Relaxed structures: Fm-3m KBr(100) on Pnma YF3(010)

4 cells of KBr(100) on 3 of YF3(010), with [001] along [100]; the film is strained by −0.5% and −2.7% in the plane and +0.5% along its normal. The learned potential PET-MAD placed the film on the substrate, for up to three pairs of terminations. DFT then relaxed up to 6 Å on each side of the interface, with the rest of the substrate held and the rest of the film rigid, and the same atoms of each slab alone.

The interface (24 Br, 108 F, 24 K and 36 Y atoms), relaxed in r2SCAN+rVV10:
192
Lattice="0 6.3697 0 -13.0189 0 0 0 0 51.84" pbc="T T F"
F -9.278 1.006 6.625
F -4.939 1.006 6.625
F -0.599 1.006 6.625
F -10.25 4.191 6.625
F -5.91 4.191 6.625
F -1.571 4.191 6.625
F -11.294 0.131 7.849
F -6.954 0.131 7.849
F -2.614 0.131 7.849
F -12.57 3.318 7.85
F -8.231 3.318 7.85
F -3.891 3.318 7.85
Y -10.507 2.375 7.894
Y -6.168 2.375 7.894
Y -1.828 2.375 7.894
Y -9.02 5.559 7.893
Y -4.68 5.559 7.893
Y -0.341 5.559 7.893
F -9.229 1.052 9.21
F -4.889 1.052 9.21
F -0.55 1.052 9.21
F -10.299 4.237 9.211
F -5.959 4.237 9.211
F -1.619 4.237 9.211
F -11.368 2.14 10.044
F -7.028 2.14 10.044
F -2.689 2.14 10.044
F -12.499 5.327 10.044
F -8.159 5.327 10.044
F -3.819 5.327 10.044
Y -12.746 0.836 11.336
Y -8.407 0.836 11.336
Y -4.067 0.836 11.336
F -9.048 3.051 11.345
F -4.709 3.051 11.345
F -0.369 3.051 11.345
Y -11.126 4.021 11.336
Y -6.786 4.021 11.336
Y -2.446 4.021 11.336
F -10.478 6.234 11.346
F -6.138 6.234 11.346
F -1.799 6.234 11.346
F -11.36 2.127 12.625
F -7.02 2.127 12.625
F -2.68 2.127 12.625
F -12.508 5.311 12.625
F -8.169 5.311 12.625
F -3.829 5.311 12.625
F -9.19 1.058 13.487
F -4.85 1.058 13.487
F -0.511 1.058 13.487
F -10.338 4.243 13.487
F -5.999 4.243 13.487
F -1.659 4.243 13.487
F -11.218 0.134 14.765
F -6.879 0.134 14.765
F -2.539 0.134 14.765
Y -10.578 2.351 14.765
Y -6.238 2.351 14.765
Y -1.898 2.351 14.765
F -12.65 3.319 14.765
F -8.31 3.319 14.765
F -3.97 3.319 14.765
Y -8.951 5.535 14.765
Y -4.611 5.535 14.765
Y -0.272 5.535 14.765
F -9.19 1.058 16.042
F -4.85 1.058 16.042
F -0.511 1.058 16.042
F -10.338 4.243 16.042
F -5.999 4.243 16.042
F -1.659 4.243 16.042
F -11.36 2.127 16.905
F -7.02 2.127 16.905
F -2.68 2.127 16.905
F -12.508 5.311 16.905
F -8.169 5.311 16.905
F -3.829 5.311 16.905
Y -12.747 0.834 18.182
Y -8.408 0.834 18.182
Y -4.068 0.834 18.182
F -9.049 3.051 18.182
F -4.709 3.051 18.182
F -0.369 3.051 18.182
Y -11.121 4.019 18.182
Y -6.781 4.019 18.182
Y -2.441 4.019 18.182
F -10.48 6.236 18.182
F -6.14 6.236 18.182
F -1.801 6.236 18.182
F -11.36 2.127 19.46
F -7.02 2.127 19.46
F -2.68 2.127 19.46
F -12.508 5.311 19.46
F -8.169 5.311 19.46
F -3.829 5.311 19.46
F -9.19 1.058 20.322
F -4.85 1.058 20.322
F -0.511 1.058 20.322
F -10.338 4.243 20.322
F -5.999 4.243 20.322
F -1.659 4.243 20.322
F -11.236 0.139 21.585
F -6.875 0.137 21.597
F -2.543 0.138 21.597
Y -10.579 2.345 21.568
Y -6.21 2.356 21.593
Y -1.901 2.356 21.635
F -12.654 3.321 21.597
F -8.293 3.324 21.585
F -3.966 3.323 21.597
Y -8.952 5.531 21.567
Y -4.607 5.539 21.631
Y -0.301 5.541 21.597
F -9.187 1.055 22.84
F -10.345 4.238 22.838
F -4.867 1.035 22.918
F -0.556 1.039 22.937
F -5.958 4.227 22.931
F -1.64 4.218 22.926
F -11.392 2.105 23.677
F -7.041 2.143 23.701
F -12.485 5.328 23.706
F -8.144 5.293 23.675
F -2.771 2.145 23.777
F -3.738 5.326 23.773
Y -8.355 0.815 24.922
Y -11.171 3.995 24.922
F -9.106 3.095 24.973
Y -6.902 3.984 25.04
F -6.114 6.204 25.035
F -10.419 6.277 24.983
Y -12.628 0.794 25.054
Y -4.065 0.787 25.121
F -0.407 3.007 25.058
Y -2.456 3.971 25.141
F -4.854 3.005 25.22
F -1.658 6.182 25.227
F -11.358 2.258 26.242
F -8.156 5.448 26.244
F -7.232 2.124 26.278
F -2.696 2.062 26.302
F -12.295 5.293 26.284
F -3.845 5.263 26.295
Br -1.629 4.131 28.434
Br -4.972 0.934 28.471
K -1.747 0.937 28.679
K -4.871 4.113 28.674
K -8.207 0.721 28.779
K -11.429 3.918 28.771
Br -11.515 0.725 28.964
Br -8.143 3.896 28.966
K -4.974 0.862 31.951
Br -1.737 0.863 31.974
Br -4.902 4.046 31.971
K -1.666 4.049 31.952
K -11.46 0.795 32.097
Br -8.19 0.789 32.066
Br -11.472 3.978 32.063
K -8.201 3.976 32.098
Br -11.46 0.828 35.309
K -8.205 0.828 35.309
Br -4.95 0.828 35.309
K -1.695 0.828 35.309
K -11.46 4.012 35.309
Br -8.205 4.012 35.309
K -4.95 4.012 35.309
Br -1.695 4.012 35.309
K -11.46 0.828 38.599
Br -8.205 0.828 38.599
K -4.95 0.828 38.599
Br -1.695 0.828 38.599
Br -11.46 4.012 38.599
K -8.205 4.012 38.599
Br -4.95 4.012 38.599
K -1.695 4.012 38.599
Br -11.452 0.833 41.876
K -8.195 0.832 41.887
Br -4.942 0.833 41.876
K -1.685 0.832 41.887
K -11.449 4.016 41.887
Br -8.197 4.018 41.876
K -4.94 4.016 41.887
Br -1.688 4.018 41.876
K -11.456 0.829 45.147
K -4.946 0.829 45.147
K -8.201 4.014 45.147
K -1.692 4.014 45.147
Br -8.201 0.831 45.175
Br -1.692 0.831 45.175
Br -11.456 4.016 45.175
Br -4.946 4.016 45.175

The strained slab of Fm-3m KBr(100) alone (24 Br and 24 K atoms), relaxed in r2SCAN+rVV10:
48
Lattice="0 6.3697 0 -13.0189 0 0 0 0 30.24" pbc="T T F"
Br -11.476 0.797 6.896
K -8.219 0.793 6.925
Br -4.964 0.804 6.899
K -1.712 0.796 6.925
K -11.478 3.978 6.942
Br -8.22 3.979 6.901
K -4.963 3.987 6.935
Br -1.71 3.984 6.912
K -11.487 0.798 10.179
Br -8.226 0.795 10.198
K -4.972 0.797 10.184
Br -1.721 0.802 10.198
Br -11.477 3.99 10.201
K -8.226 3.979 10.187
Br -4.972 3.986 10.207
K -1.718 3.987 10.195
Br -11.485 0.806 13.478
K -8.23 0.806 13.478
Br -4.976 0.806 13.478
K -1.721 0.806 13.478
K -11.485 3.991 13.478
Br -8.23 3.991 13.478
K -4.976 3.991 13.478
Br -1.721 3.991 13.478
K -11.485 0.806 16.767
Br -8.23 0.806 16.767
K -4.976 0.806 16.767
Br -1.721 0.806 16.767
Br -11.485 3.991 16.767
K -8.23 3.991 16.767
Br -4.976 3.991 16.767
K -1.721 3.991 16.767
Br -11.477 0.812 20.045
Br -4.968 0.812 20.045
Br -8.223 3.996 20.045
Br -1.713 3.996 20.045
K -8.22 0.81 20.055
K -1.711 0.81 20.055
K -11.475 3.995 20.055
K -4.965 3.995 20.055
K -11.481 0.808 23.316
Br -8.226 0.81 23.344
K -4.972 0.808 23.316
Br -1.717 0.81 23.344
Br -11.481 3.995 23.344
K -8.226 3.993 23.316
Br -4.972 3.995 23.344
K -1.717 3.993 23.316
